Relaxed point defects in InAgZnTe3 (C2221)

Each is one defect in a periodic cell, named by the atoms that it adds and removes. Nearby atoms may have rearranged, and its site needn't be the most stable one. Unless it was free, the lattice is the bulk crystal's, which may come from another functional.

Ag in place of one Te atom (Ag9In8Te23Zn8, charge -3), relaxed in r2SCAN:
48
Lattice="9.5361 -3.1878 -6.345 9.5361 -3.1878 6.345 -9.5361 -9.5634 0" pbc="T T T"
Te 3.458 -11.172 -4.837
Te 6.21 -7.92 -4.716
Te 9.506 -4.852 -4.727
Ag -0.775 -9.214 -4.158
Ag 1.853 -9.385 -3.498
Zn 4.751 -6.208 -3.2
In 7.915 -3.104 -3.177
Zn 4.791 -12.764 -3.147
In 7.993 -9.41 -3.12
Ag 11.066 -6.454 -2.964
Te 0.116 -10.944 -1.767
Te -3.204 -7.81 -1.656
Te -0.072 -4.806 -1.67
Te 6.209 -11.08 -1.615
Te 3.281 -7.895 -1.63
Te 12.845 -4.768 -1.579
Te 3.321 -1.565 -1.573
Te 6.282 -4.74 -1.548
Te 9.652 -8.176 -1.321
Ag 7.66 -12.939 -0.258
Zn -4.712 -6.284 -0.169
Ag -1.646 -9.499 -0.09
In 1.546 -12.703 0.011
Zn 4.733 -9.472 0
Ag 7.906 -6.47 -0.035
In 1.576 -6.286 -0.01
Ag -1.675 -3.238 -0.041
Zn 4.787 -3.151 0.032
In -7.898 -9.562 0.074
Zn 14.243 -6.402 0.067
In 10.84 -10.373 1.099
Te 12.778 -8.008 1.524
Te 6.149 -14.288 1.632
Te -3.226 -11.124 1.586
Te 3.317 -11.106 1.585
Te 0.008 -7.996 1.615
Te 6.074 -7.847 1.559
Te 9.543 -4.903 1.643
Te 3.248 -4.672 1.612
In 8.142 -9.715 2.509
Ag 1.816 -9.433 3.232
Ag 11.284 -6.455 3.245
Zn 4.624 -6.396 3.214
In 7.92 -3.241 3.206
Zn 4.794 -12.59 3.291
Te 0.066 -11.097 4.729
Te 6.188 -4.784 4.77
Te 3.224 -7.821 4.935

Ag in place of one Te atom (Ag9In8Te23Zn8, charge +2, atomic moments summing to 0.5 μB), loosely relaxed in r2SCAN:
48
Lattice="9.5361 -3.1878 -6.345 9.5361 -3.1878 6.345 -9.5361 -9.5634 0" pbc="T T T"
Te 6.229 -7.907 -4.65
Te 9.488 -4.813 -4.74
In 7.959 -9.566 -3.163
Ag 11.139 -6.362 -3.169
In 7.859 -3.205 -3.163
Zn 4.706 -6.345 -3.111
Ag 1.278 -9.212 -2.796
Zn 5.101 -13.128 -2.656
Te -3.282 -7.811 -1.673
Te 6.164 -11.06 -1.58
Te 9.505 -7.884 -1.555
Te 6.166 -4.769 -1.565
Te 2.99 -1.624 -1.635
Te -0.109 -11.127 -1.51
Te 3.31 -7.972 -1.548
Te 12.755 -4.872 -1.491
Te -0.05 -4.69 -1.513
Ag -4.263 -10.179 -0.613
Zn -4.364 -5.824 -0.363
Zn 4.634 -3.23 -0.062
In 1.605 -12.712 0.05
Ag 7.711 -12.745 -0.04
In 11.169 -9.517 -0.008
In 1.623 -6.357 0.017
Ag 7.787 -6.353 -0.012
Ag -1.766 -3.126 0.034
Ag -1.707 -9.452 0.108
Zn 4.745 -9.52 0.074
Zn 14.325 -6.377 0.06
In -7.873 -9.349 0.259
Te 9.521 -11.251 1.473
Te 6.184 -14.306 1.63
Te 3.282 -11.107 1.6
Te 0.04 -8.02 1.627
Te 12.878 -7.993 1.585
Te 6.208 -7.916 1.601
Te 9.52 -4.872 1.554
Te 3.254 -4.706 1.594
Te -3.285 -11.23 1.746
In 8.054 -9.462 3.043
Ag 11.081 -6.582 3.039
Zn 4.621 -12.774 3.121
Zn 4.747 -6.278 3.118
Ag 1.67 -9.603 3.227
In 8.072 -3.28 3.306
Te 3.27 -7.879 4.667
Te -0.018 -11.038 4.832
Te 6.19 -4.761 4.756

Ag in place of one Zn atom (Ag9In8Te24Zn7, charge -1), relaxed in r2SCAN:
48
Lattice="9.5361 -3.1878 -6.345 9.5361 -3.1878 6.345 -9.5361 -9.5634 0" pbc="T T T"
Te 3.309 -11.141 -4.774
Te 6.21 -7.97 -4.751
Te 9.533 -4.843 -4.743
Zn 4.787 -12.767 -3.225
In 7.91 -9.621 -3.198
Ag 1.669 -9.536 -3.201
Zn 4.695 -6.352 -3.224
Ag 11.241 -6.38 -3.152
In 7.914 -3.181 -3.148
Te 6.273 -11.266 -1.683
Te 3.282 -7.921 -1.669
Te 0.029 -11.098 -1.586
Te -3.314 -7.994 -1.595
Te 9.518 -7.926 -1.617
Te 6.213 -4.823 -1.625
Te 12.844 -4.759 -1.594
Te -0.001 -4.685 -1.56
Te 3.323 -1.642 -1.551
Ag 7.831 -12.777 0.007
In -7.9 -9.582 0.01
Ag -1.673 -9.562 0.004
Ag 4.831 -9.556 -0.027
In 11.138 -9.56 0.001
Zn -4.744 -6.382 -0.011
In 1.656 -6.37 -0.045
Ag 7.838 -6.39 -0.017
Zn 14.316 -6.324 -0.023
Ag -1.712 -3.178 0.032
Zn 4.799 -3.243 0.002
In 1.642 -12.738 0.062
Te 12.833 -7.912 1.534
Te 6.211 -14.33 1.619
Te -3.299 -11.186 1.555
Te 3.293 -11.176 1.638
Te 9.483 -11.193 1.575
Te 0.048 -8.031 1.554
Te 9.516 -4.861 1.574
Te 3.318 -4.78 1.592
Te 6.26 -7.881 1.664
Zn 4.702 -12.757 3.188
Ag 1.684 -9.581 3.203
In 7.898 -9.51 3.2
Zn 4.779 -6.362 3.201
Ag 11.225 -6.367 3.181
In 7.916 -3.201 3.179
Te -0.001 -11.119 4.779
Te 3.307 -7.972 4.774
Te 6.216 -4.766 4.784

Ag in place of one In atom (Ag9In7Te24Zn8, charge -2), relaxed in r2SCAN:
48
Lattice="9.5361 -3.1878 -6.345 9.5361 -3.1878 6.345 -9.5361 -9.5634 0" pbc="T T T"
Te 3.278 -11.166 -4.799
Te 6.233 -7.954 -4.757
Te 9.566 -4.83 -4.78
Zn 4.72 -12.664 -3.231
Ag 1.745 -9.602 -3.157
In 7.906 -9.555 -3.156
Zn 4.761 -6.374 -3.179
Ag 11.209 -6.331 -3.169
In 7.957 -3.277 -3.21
Te 6.228 -11.166 -1.58
Te -0.017 -11.105 -1.585
Te -3.341 -8.007 -1.611
Te 3.303 -7.956 -1.564
Te 9.567 -7.929 -1.575
Te 6.231 -4.824 -1.59
Te 12.876 -4.777 -1.582
Te 0.003 -4.688 -1.606
Te 3.291 -1.588 -1.569
Zn 4.761 -3.155 -0.101
In 1.625 -12.754 0.002
Ag 7.879 -12.777 -0.034
Ag -7.918 -9.57 -0.009
Ag -1.72 -9.573 0.016
Zn 4.785 -9.568 -0.008
In 11.176 -9.611 0.007
Ag 7.86 -6.394 0.014
Zn 14.36 -6.378 -0.02
In 1.617 -6.33 0.014
Ag -1.675 -3.148 0.044
Zn -4.769 -6.434 0.078
Te 6.262 -14.358 1.58
Te -3.358 -11.157 1.583
Te 3.329 -11.155 1.579
Te 9.537 -11.239 1.609
Te -0.006 -8.013 1.573
Te 6.224 -7.971 1.601
Te 12.86 -7.968 1.552
Te 9.525 -4.83 1.591
Te 3.321 -4.738 1.576
Zn 4.726 -12.866 3.18
Ag 1.666 -9.589 3.181
In 7.912 -9.582 3.207
Zn 4.743 -6.36 3.165
Ag 11.284 -6.351 3.168
In 7.942 -3.084 3.191
Te 6.244 -4.791 4.715
Te 0.024 -11.108 4.763
Te 3.336 -8.004 4.757

Ag in place of one In atom (Ag9In7Te24Zn8, charge -1, atomic moments summing to 0.7 μB), relaxed in r2SCAN:
48
Lattice="9.5361 -3.1878 -6.345 9.5361 -3.1878 6.345 -9.5361 -9.5634 0" pbc="T T T"
Te 3.291 -11.184 -4.794
Te 6.235 -7.953 -4.756
Te 9.549 -4.816 -4.785
Zn 4.728 -12.685 -3.203
Ag 1.736 -9.6 -3.163
In 7.91 -9.552 -3.155
Zn 4.773 -6.375 -3.165
Ag 11.205 -6.326 -3.183
In 7.947 -3.268 -3.184
Te 6.248 -11.184 -1.581
Te -0.006 -11.106 -1.59
Te -3.326 -7.997 -1.602
Te 3.318 -7.975 -1.575
Te 9.56 -7.908 -1.584
Te 6.21 -4.796 -1.574
Te 12.865 -4.782 -1.581
Te 0.01 -4.702 -1.603
Te 3.286 -1.553 -1.599
Zn 4.742 -3.126 -0.074
In 1.626 -12.755 0.008
Ag 7.893 -12.796 -0.035
Ag -7.91 -9.571 0.005
Ag -1.706 -9.574 0.007
Zn 4.795 -9.574 -0.006
In 11.174 -9.591 0.005
In 1.629 -6.352 0.013
Ag 7.849 -6.389 0.002
Zn 14.348 -6.38 -0.011
Ag -1.669 -3.16 0.035
Zn -4.772 -6.425 0.076
Te 6.264 -14.36 1.58
Te 9.542 -11.244 1.595
Te -3.352 -11.14 1.579
Te 3.328 -11.147 1.576
Te -0.008 -8.023 1.576
Te 6.225 -7.967 1.594
Te 12.861 -7.963 1.574
Te 9.519 -4.836 1.584
Te 3.316 -4.734 1.574
Zn 4.754 -12.823 3.169
Ag 1.655 -9.595 3.183
In 7.913 -9.579 3.201
Zn 4.741 -6.366 3.167
Ag 11.27 -6.346 3.168
In 7.912 -3.117 3.173
Te 0.029 -11.149 4.744
Te 6.235 -4.802 4.728
Te 3.325 -8.002 4.758

Zn in place of one Te atom (Ag8In8Te23Zn9, charge +2), relaxed in r2SCAN:
48
Lattice="9.5361 -3.1878 -6.345 9.5361 -3.1878 6.345 -9.5361 -9.5634 0" pbc="T T T"
Te 3.292 -11.122 -4.76
Te 9.551 -4.939 -4.753
Te 6.252 -7.936 -4.742
Zn -0.586 -8.93 -4.061
In 7.913 -9.612 -3.191
Zn 4.75 -6.402 -3.186
In 7.895 -3.317 -3.172
Zn 4.746 -12.736 -3.138
Ag 11.239 -6.47 -3.094
Ag 1.724 -9.776 -3.005
Te -0.041 -4.821 -1.696
Te 6.248 -11.177 -1.55
Te -0.139 -11.11 -1.566
Te 3.258 -7.974 -1.624
Te 6.156 -4.818 -1.571
Te 12.836 -4.785 -1.573
Te 3.264 -1.636 -1.565
Te -3.449 -7.972 -1.53
Te 9.407 -7.869 -1.52
In 11.612 -9.106 -0.481
Ag -1.663 -3.238 -0.062
Ag 7.764 -12.874 0.016
In 1.64 -12.734 0.02
Ag -1.771 -9.497 0.023
Zn 4.767 -9.546 -0.035
In 1.609 -6.35 -0.005
Zn 14.384 -6.313 -0.014
Zn 4.773 -3.162 0.035
In -7.917 -9.605 0.055
Zn -4.758 -6.305 0.082
Ag 7.776 -6.265 0.118
Te -3.337 -11.114 1.623
Te 3.306 -11.112 1.567
Te 6.289 -8.056 1.567
Te -0.001 -8.043 1.561
Te 12.89 -7.856 1.619
Te 3.334 -4.795 1.585
Te 9.502 -4.749 1.618
Te 6.217 -14.309 1.716
Zn 4.861 -6.399 3.095
Zn 4.642 -12.719 3.232
In 7.882 -9.766 3.162
Ag 1.67 -9.556 3.154
Ag 11.141 -6.338 3.181
In 7.901 -3.092 3.242
Te 3.377 -8.006 4.685
Te 0.058 -11.029 4.849
Te 6.242 -4.788 4.752

Zn in place of one Te atom (Ag8In8Te23Zn9, charge -2), relaxed in r2SCAN:
48
Lattice="9.5361 -3.1878 -6.345 9.5361 -3.1878 6.345 -9.5361 -9.5634 0" pbc="T T T"
Te 3.436 -11.16 -4.82
Te 6.216 -7.942 -4.697
Te 9.492 -4.852 -4.714
Ag 1.766 -9.641 -3.273
Zn 4.744 -6.254 -3.185
Zn 4.788 -12.744 -3.139
In 7.978 -9.455 -3.091
In 7.888 -3.148 -3.147
Ag 11.094 -6.448 -3.008
Te -3.239 -7.861 -1.654
Te 3.228 -7.917 -1.654
Te -0.12 -4.789 -1.681
Te 0.021 -11.05 -1.584
Te 6.236 -11.124 -1.557
Te 12.829 -4.769 -1.578
Te 3.296 -1.578 -1.558
Te 6.251 -4.776 -1.532
Te 9.644 -8.124 -1.353
Ag 7.692 -12.98 -0.12
Zn -4.693 -6.301 -0.137
In 1.621 -12.724 0.048
Ag -1.724 -9.478 -0.014
Zn 4.737 -9.454 -0.022
Ag 7.885 -6.468 -0.022
Zn 14.28 -6.383 0.027
In 1.544 -6.283 -0.037
Ag -1.699 -3.222 -0.017
Zn 4.762 -3.172 0.031
In -7.915 -9.565 0.081
In 10.96 -10.068 0.78
Te -3.279 -11.134 1.603
Te 3.306 -11.084 1.584
Te -0.005 -7.985 1.612
Te 6.104 -7.874 1.577
Te 12.839 -7.928 1.573
Te 9.54 -4.866 1.592
Te 3.232 -4.704 1.599
Te 6.122 -14.329 1.663
Zn 9.257 -12.092 1.713
In 8.101 -9.777 2.591
Ag 1.773 -9.428 3.234
Zn 4.645 -6.381 3.187
In 7.92 -3.216 3.191
Zn 4.753 -12.626 3.289
Ag 11.219 -6.427 3.251
Te 0.052 -11.099 4.73
Te 6.191 -4.781 4.753
Te 3.275 -7.849 4.891

Zn in place of one Te atom (Ag8In8Te23Zn9, charge -4), loosely relaxed in r2SCAN:
48
Lattice="9.5361 -3.1878 -6.345 9.5361 -3.1878 6.345 -9.5361 -9.5634 0" pbc="T T T"
Te 3.32 -11.094 -4.773
Te 6.168 -7.929 -4.74
Te 9.51 -4.743 -4.732
Ag 1.83 -9.178 -3.287
Zn 4.703 -12.759 -3.198
Zn 4.701 -6.217 -3.232
In 7.913 -2.988 -3.183
In 7.94 -9.433 -3.145
Ag 11.114 -6.381 -3.082
Te 6.127 -11.079 -1.674
Te 0.164 -10.975 -1.649
Te -3.261 -7.892 -1.613
Te 12.829 -4.777 -1.553
Te 6.254 -4.695 -1.615
Te 3.293 -1.555 -1.583
Te 9.619 -8.061 -1.487
Te 3.387 -7.845 -1.488
Te -0.063 -4.726 -1.503
Ag 7.871 -12.471 -0.126
Ag -1.675 -9.541 -0.06
Ag 7.805 -6.481 -0.113
Zn -4.772 -6.337 -0.139
In -7.94 -9.464 -0.006
Zn 4.779 -3.134 0.01
In 1.514 -12.791 0.079
Zn 4.83 -9.473 0.099
In 1.599 -6.274 0.058
Ag -1.721 -3.136 0.052
Zn 14.177 -6.44 0.151
In 10.563 -10.535 0.646
Te 6.173 -14.262 1.509
Te 12.671 -8.137 1.462
Te -3.263 -11.143 1.598
Te 3.312 -11.137 1.584
Te -0.005 -8.009 1.615
Te 9.553 -5.077 1.628
Te 3.328 -4.695 1.634
Te 6.277 -7.959 1.671
Zn 9.103 -12.339 1.996
In 8.36 -9.893 2.802
In 7.949 -3.325 3.133
Zn 4.811 -12.659 3.23
Ag 1.759 -9.525 3.239
Zn 4.752 -6.444 3.195
Ag 11.34 -6.573 3.291
Te -0.084 -11.088 4.695
Te 3.258 -7.877 4.834
Te 6.17 -4.767 4.776

Zn in place of one Te atom (Ag8In8Te23Zn9, charge +1, atomic moments summing to 0.6 μB), relaxed in r2SCAN:
48
Lattice="9.5361 -3.1878 -6.345 9.5361 -3.1878 6.345 -9.5361 -9.5634 0" pbc="T T T"
Te 3.33 -11.155 -4.751
Te 6.237 -7.948 -4.727
Te 9.524 -4.893 -4.724
In 7.9 -9.617 -3.181
Zn 4.735 -6.425 -3.157
Zn 4.757 -12.751 -3.116
Ag 1.697 -9.788 -3.06
Ag 11.2 -6.442 -3.079
In 7.89 -3.24 -3.145
Te 3.217 -7.984 -1.621
Te -3.369 -7.925 -1.578
Te -0.078 -4.787 -1.644
Te 6.154 -4.803 -1.581
Te 12.821 -4.786 -1.554
Te 3.275 -1.62 -1.557
Te 6.241 -11.165 -1.522
Te -0.111 -11.105 -1.51
Te 9.392 -7.876 -1.506
In 11.536 -9.171 -0.406
Ag 7.774 -12.944 -0.053
In 1.615 -12.734 0.048
Ag -1.794 -9.485 0.042
Zn 4.755 -9.501 -0.005
In 1.586 -6.318 -0.011
Zn 14.358 -6.319 0.007
Ag -1.684 -3.206 -0.016
Zn 4.758 -3.168 0.034
In -7.916 -9.601 0.066
Zn -4.72 -6.362 0.063
Ag 7.736 -6.27 0.125
Te -3.334 -11.136 1.632
Te 3.319 -11.125 1.576
Te -0.001 -8.03 1.576
Te 6.232 -8.007 1.61
Te 12.873 -7.89 1.632
Te 3.296 -4.767 1.603
Te 9.52 -4.812 1.625
Te 6.192 -14.309 1.696
Zn 9.238 -11.993 1.913
In 8.025 -9.793 3.001
Ag 1.684 -9.554 3.145
Zn 4.803 -6.377 3.124
Ag 11.156 -6.377 3.233
In 7.9 -3.159 3.217
Zn 4.693 -12.698 3.268
Te 3.356 -8.021 4.726
Te 0.061 -11.092 4.781
Te 6.214 -4.788 4.771

Zn in place of one Te atom (Ag8In8Te23Zn9, charge -1, atomic moments summing to 0.6 μB), relaxed in r2SCAN:
48
Lattice="9.5361 -3.1878 -6.345 9.5361 -3.1878 6.345 -9.5361 -9.5634 0" pbc="T T T"
Te 3.37 -11.153 -4.783
Te 6.222 -7.952 -4.697
Te 9.484 -4.876 -4.727
Ag 1.721 -9.666 -3.202
Zn 4.742 -6.289 -3.18
In 7.867 -3.188 -3.15
Zn 4.778 -12.729 -3.108
In 7.965 -9.495 -3.092
Ag 11.155 -6.421 -3.074
Te -0.149 -4.844 -1.704
Te -0.042 -11.048 -1.601
Te 3.228 -7.935 -1.648
Te 12.826 -4.773 -1.573
Te 3.24 -1.634 -1.564
Te 6.261 -11.144 -1.517
Te -3.378 -7.975 -1.548
Te 6.231 -4.802 -1.527
Te 9.643 -8.045 -1.42
In 1.605 -12.714 0.012
Ag -1.722 -9.515 0.036
Zn 4.741 -9.482 -0.013
Ag 7.893 -6.44 0.009
Zn 14.292 -6.379 0.015
Zn -4.735 -6.312 -0.043
In 1.537 -6.311 -0.039
Ag -1.698 -3.241 -0.032
Zn 4.756 -3.176 0.024
Ag 7.793 -12.862 0.068
In -7.924 -9.589 0.08
In 11.151 -9.931 0.349
Zn 9.492 -11.55 1.589
Te -3.316 -11.137 1.631
Te 3.291 -11.108 1.577
Te -0.006 -8.005 1.616
Te 6.187 -7.947 1.581
Te 12.844 -7.939 1.567
Te 9.528 -4.815 1.6
Te 3.254 -4.74 1.575
Te 6.137 -14.331 1.667
In 7.899 -9.902 2.879
Zn 4.745 -6.349 3.122
Ag 1.731 -9.494 3.228
Ag 11.162 -6.457 3.209
In 7.928 -3.164 3.226
Zn 4.681 -12.71 3.263
Te 0.039 -11.055 4.817
Te 3.384 -7.911 4.756
Te 6.21 -4.777 4.753

Zn in place of one Ag atom (Ag7In8Te24Zn9, charge +1), relaxed in r2SCAN:
48
Lattice="9.5361 -3.1878 -6.345 9.5361 -3.1878 6.345 -9.5361 -9.5634 0" pbc="T T T"
Te 3.284 -11.122 -4.753
Te 6.216 -7.947 -4.773
Te 9.523 -4.821 -4.728
Zn 4.742 -12.717 -3.196
In 7.869 -9.563 -3.171
Zn 4.742 -6.366 -3.19
Ag 11.234 -6.367 -3.164
In 7.864 -3.189 -3.156
Ag 1.668 -9.551 -3.126
Te 6.218 -11.19 -1.594
Te 3.33 -7.984 -1.581
Te 9.552 -7.944 -1.62
Te 6.223 -4.83 -1.581
Te 12.845 -4.764 -1.599
Te -0.003 -4.687 -1.572
Te 3.295 -1.613 -1.566
Te -0.06 -11.052 -1.521
Te -3.254 -8.047 -1.54
Ag 7.838 -12.757 0.015
In -7.923 -9.56 0.016
Zn -1.685 -9.57 0.003
Zn 4.804 -9.568 -0.004
In 11.175 -9.587 -0.002
Zn -4.757 -6.384 0.017
In 1.633 -6.371 -0.034
Ag 7.849 -6.441 -0.006
Zn 14.315 -6.369 -0.021
Zn 4.786 -3.208 -0.034
Ag -1.708 -3.138 0.01
In 1.646 -12.745 0.054
Te -3.259 -11.1 1.536
Te -0.064 -8.079 1.527
Te 6.206 -14.335 1.589
Te 9.535 -11.235 1.585
Te 3.348 -11.135 1.606
Te 6.228 -7.988 1.618
Te 12.849 -7.951 1.561
Te 9.526 -4.866 1.561
Te 3.306 -4.766 1.577
Zn 4.746 -12.791 3.191
Ag 1.673 -9.573 3.158
In 7.956 -9.562 3.19
Zn 4.748 -6.376 3.162
Ag 11.235 -6.377 3.167
In 7.952 -3.191 3.171
Te 3.321 -8.006 4.74
Te 6.213 -4.77 4.715
Te 0.001 -11.084 4.76

In in place of one Te atom (Ag8In9Te23Zn8, charge +1, atomic moments summing to 1.2 μB), relaxed in r2SCAN:
48
Lattice="9.5361 -3.1878 -6.345 9.5361 -3.1878 6.345 -9.5361 -9.5634 0" pbc="T T T"
Te 3.377 -11.141 -4.814
Te 9.513 -4.884 -4.763
Te 6.236 -7.94 -4.731
In 7.961 -9.518 -3.16
Zn 4.752 -6.316 -3.207
In 7.89 -3.221 -3.177
Zn 4.798 -12.729 -3.136
Ag 11.237 -6.372 -3.148
Ag 1.816 -9.811 -3.034
Te 3.259 -7.928 -1.653
Te -0.045 -4.739 -1.671
Te -0.077 -11.084 -1.563
Te -3.34 -7.956 -1.598
Te 6.219 -4.803 -1.576
Te 12.851 -4.757 -1.59
Te 3.3 -1.606 -1.588
Te 6.276 -11.122 -1.545
Te 9.582 -7.922 -1.527
Ag 7.717 -13.011 -0.142
In 1.634 -12.727 0.014
In -7.9 -9.607 0.041
Ag -1.734 -9.491 0.024
Zn 4.759 -9.497 -0.024
Ag 7.867 -6.375 0.004
Zn 14.316 -6.359 -0.026
Zn -4.707 -6.301 -0.031
In 1.583 -6.323 -0.021
Ag -1.71 -3.212 -0.038
Zn 4.792 -3.168 -0.009
In 11.184 -9.629 0.079
In 9.533 -11.664 1.569
Te -3.312 -11.119 1.598
Te 3.313 -11.096 1.554
Te 0.006 -8.008 1.58
Te 6.204 -7.928 1.565
Te 12.856 -7.914 1.568
Te 9.533 -4.809 1.58
Te 3.301 -4.741 1.553
Te 6.166 -14.329 1.654
In 7.904 -9.64 3.061
Zn 4.755 -6.318 3.136
Zn 4.697 -12.688 3.21
Ag 1.747 -9.48 3.161
Ag 11.212 -6.371 3.17
In 7.916 -3.158 3.174
Te 0.099 -11.082 4.739
Te 3.367 -7.936 4.747
Te 6.227 -4.766 4.737

In in place of one Te atom (Ag8In9Te23Zn8, charge +3), loosely relaxed in r2SCAN:
48
Lattice="9.5361 -3.1878 -6.345 9.5361 -3.1878 6.345 -9.5361 -9.5634 0" pbc="T T T"
Te 6.133 -8.035 -4.659
Te 9.419 -5.01 -4.719
In 3.888 -10.405 -3.888
In 8.024 -9.606 -3.197
Ag 11.247 -6.473 -3.207
Zn 4.709 -6.245 -3.163
In 7.863 -3.177 -3.233
Ag 1.474 -9.259 -2.928
Zn 5.099 -13.191 -2.773
Te 0.027 -11.165 -1.651
Te 6.234 -11.148 -1.596
Te -3.261 -7.998 -1.627
Te 9.527 -7.899 -1.597
Te 6.245 -4.779 -1.596
Te -0.024 -4.73 -1.617
Te 3.401 -1.532 -1.551
Te 3.386 -7.925 -1.542
Te 12.777 -4.9 -1.548
Zn -4.318 -5.908 -0.516
In 1.125 -0.526 -0.435
Ag -1.627 -9.6 -0.058
Ag -1.816 -3.3 -0.052
Ag 7.821 -12.869 -0.001
In 1.609 -12.779 0.029
In 11.179 -9.504 0.007
In 1.556 -6.359 0.007
Ag 7.834 -6.386 -0.019
Zn 14.31 -6.445 0.02
Zn 4.771 -3.237 -0.008
Zn 4.792 -9.552 0.069
Te 9.537 -11.263 1.464
Te -3.323 -11.125 1.518
Te 3.294 -11.133 1.543
Te 3.307 -4.786 1.519
Te 6.16 -14.337 1.579
Te 0.017 -8.105 1.558
Te 6.247 -7.957 1.578
Te 12.789 -7.902 1.627
Te 9.516 -4.884 1.573
Zn 4.739 -12.67 3.107
In 7.962 -9.586 3.092
Zn 4.746 -6.355 3.095
In 7.842 -3.233 3.087
Ag 1.712 -9.604 3.168
Ag 11.224 -6.264 3.274
Te -0.05 -11.118 4.67
Te 3.258 -7.907 4.673
Te 6.182 -4.817 4.721

In in place of one Te atom (Ag8In9Te23Zn8, charge -3), relaxed in r2SCAN:
48
Lattice="9.5361 -3.1878 -6.345 9.5361 -3.1878 6.345 -9.5361 -9.5634 0" pbc="T T T"
Te 3.324 -11.116 -4.758
Te 6.172 -7.953 -4.729
Te 9.498 -4.756 -4.732
Zn 4.733 -12.745 -3.202
Zn 4.708 -6.295 -3.205
In 7.913 -9.51 -3.142
Ag 11.191 -6.331 -3.146
In 7.903 -3.061 -3.139
Ag 1.823 -9.533 -3.019
Te 6.129 -11.108 -1.628
Te -3.306 -7.896 -1.582
Te 9.572 -7.943 -1.588
Te 12.845 -4.759 -1.562
Te 6.208 -4.732 -1.6
Te 3.266 -1.549 -1.561
Te 0.061 -11.085 -1.489
Te 3.354 -7.897 -1.49
Te -0.07 -4.728 -1.493
Ag 7.67 -12.773 -0.148
Ag 7.749 -6.473 -0.091
Zn -4.794 -6.331 -0.089
In -7.962 -9.459 0.009
Ag -1.748 -9.525 0
Zn 14.258 -6.399 0.043
Zn 4.759 -3.13 0.001
In 1.565 -12.834 0.122
Zn 4.821 -9.477 0.103
In 1.594 -6.311 0.057
Ag -1.735 -3.148 0.068
In 10.833 -9.917 0.312
Te 12.786 -8.017 1.515
Te 6.136 -14.31 1.606
In 9.473 -11.984 1.611
Te -3.299 -11.171 1.615
Te 3.3 -11.133 1.599
Te -0.014 -8.031 1.62
Te 9.568 -5.126 1.583
Te 3.321 -4.714 1.611
Te 6.273 -7.968 1.689
In 8.251 -9.837 2.929
In 7.97 -3.343 3.082
Zn 4.766 -6.401 3.174
Zn 4.762 -12.658 3.261
Ag 1.723 -9.535 3.252
Ag 11.3 -6.537 3.318
Te -0.099 -11.12 4.678
Te 3.293 -7.883 4.78
Te 6.2 -4.775 4.763

In in place of one Te atom (Ag8In9Te23Zn8, charge -2, atomic moments summing to 0.5 μB), relaxed in r2SCAN:
48
Lattice="9.5361 -3.1878 -6.345 9.5361 -3.1878 6.345 -9.5361 -9.5634 0" pbc="T T T"
Te 3.348 -11.145 -4.775
Te 6.168 -7.948 -4.72
Te 9.503 -4.796 -4.724
Zn 4.761 -12.738 -3.173
Zn 4.702 -6.295 -3.197
In 7.921 -9.492 -3.138
Ag 11.209 -6.356 -3.134
In 7.894 -3.126 -3.132
Ag 1.81 -9.719 -2.995
Te 6.191 -11.121 -1.59
Te -3.329 -7.893 -1.576
Te 3.288 -7.915 -1.554
Te 9.585 -7.945 -1.561
Te 6.202 -4.769 -1.578
Te 12.847 -4.757 -1.563
Te 3.271 -1.577 -1.562
Te -0.014 -11.11 -1.457
Te -0.08 -4.718 -1.539
Ag 7.688 -12.916 -0.147
Ag 7.801 -6.451 -0.055
Zn -4.789 -6.31 -0.08
In -7.946 -9.522 0.028
Ag -1.766 -9.486 0.031
Zn 4.797 -9.465 0.045
Zn 14.276 -6.389 0.033
In 1.573 -6.305 0.022
Zn 4.753 -3.163 0.004
In 1.611 -12.795 0.105
Ag -1.736 -3.165 0.055
In 10.908 -9.848 0.31
Te 12.806 -7.974 1.53
Te 6.141 -14.329 1.642
In 9.488 -11.916 1.61
Te -3.31 -11.168 1.613
Te 3.317 -11.115 1.589
Te -0.014 -8.01 1.618
Te 6.248 -7.962 1.645
Te 9.534 -4.98 1.594
Te 3.305 -4.733 1.597
In 8.165 -9.801 2.94
Zn 4.756 -6.4 3.149
In 7.922 -3.278 3.138
Ag 1.748 -9.493 3.22
Zn 4.747 -12.665 3.27
Ag 11.251 -6.479 3.26
Te -0.011 -11.125 4.669
Te 3.307 -7.867 4.783
Te 6.195 -4.782 4.758

In in place of one Ag atom (Ag7In9Te24Zn8, charge +2), loosely relaxed in r2SCAN:
48
Lattice="9.5361 -3.1878 -6.345 9.5361 -3.1878 6.345 -9.5361 -9.5634 0" pbc="T T T"
Te 3.287 -11.125 -4.76
Te 6.22 -7.934 -4.771
Te 9.534 -4.838 -4.741
Zn 4.706 -12.684 -3.154
Ag 1.698 -9.507 -3.164
Zn 4.731 -6.363 -3.2
Ag 11.236 -6.364 -3.167
In 7.833 -3.239 -3.203
In 7.837 -9.509 -3.118
Te 6.22 -11.192 -1.583
Te 0.013 -11.119 -1.602
Te -3.313 -7.979 -1.605
Te 3.339 -7.989 -1.583
Te 9.562 -7.92 -1.609
Te 6.219 -4.843 -1.584
Te 12.845 -4.78 -1.595
Te -0.007 -4.675 -1.568
Te 3.292 -1.607 -1.576
In 1.672 -6.333 -0.075
Zn 4.749 -3.24 -0.075
Ag 7.839 -12.756 0.015
In -7.926 -9.562 0.014
In -1.668 -9.567 0.016
Zn 4.809 -9.569 -0.004
In 11.173 -9.573 0.002
Ag 7.84 -6.447 -0.01
Zn 14.315 -6.38 -0.016
Zn -4.789 -6.335 0.047
Ag -1.709 -3.135 0.013
In 1.673 -12.792 0.089
Te 6.214 -14.34 1.572
Te -3.323 -11.172 1.605
Te 9.533 -11.234 1.573
Te 3.348 -11.135 1.599
Te 0.02 -8.003 1.613
Te 6.215 -7.978 1.609
Te 12.844 -7.945 1.565
Te 9.513 -4.882 1.561
Te 3.308 -4.76 1.583
Zn 4.722 -12.831 3.147
In 7.99 -9.518 3.141
Ag 1.707 -9.619 3.197
Zn 4.747 -6.38 3.161
Ag 11.232 -6.377 3.166
In 7.979 -3.241 3.224
Te 3.312 -7.991 4.745
Te 6.199 -4.791 4.73
Te -0.004 -11.082 4.771
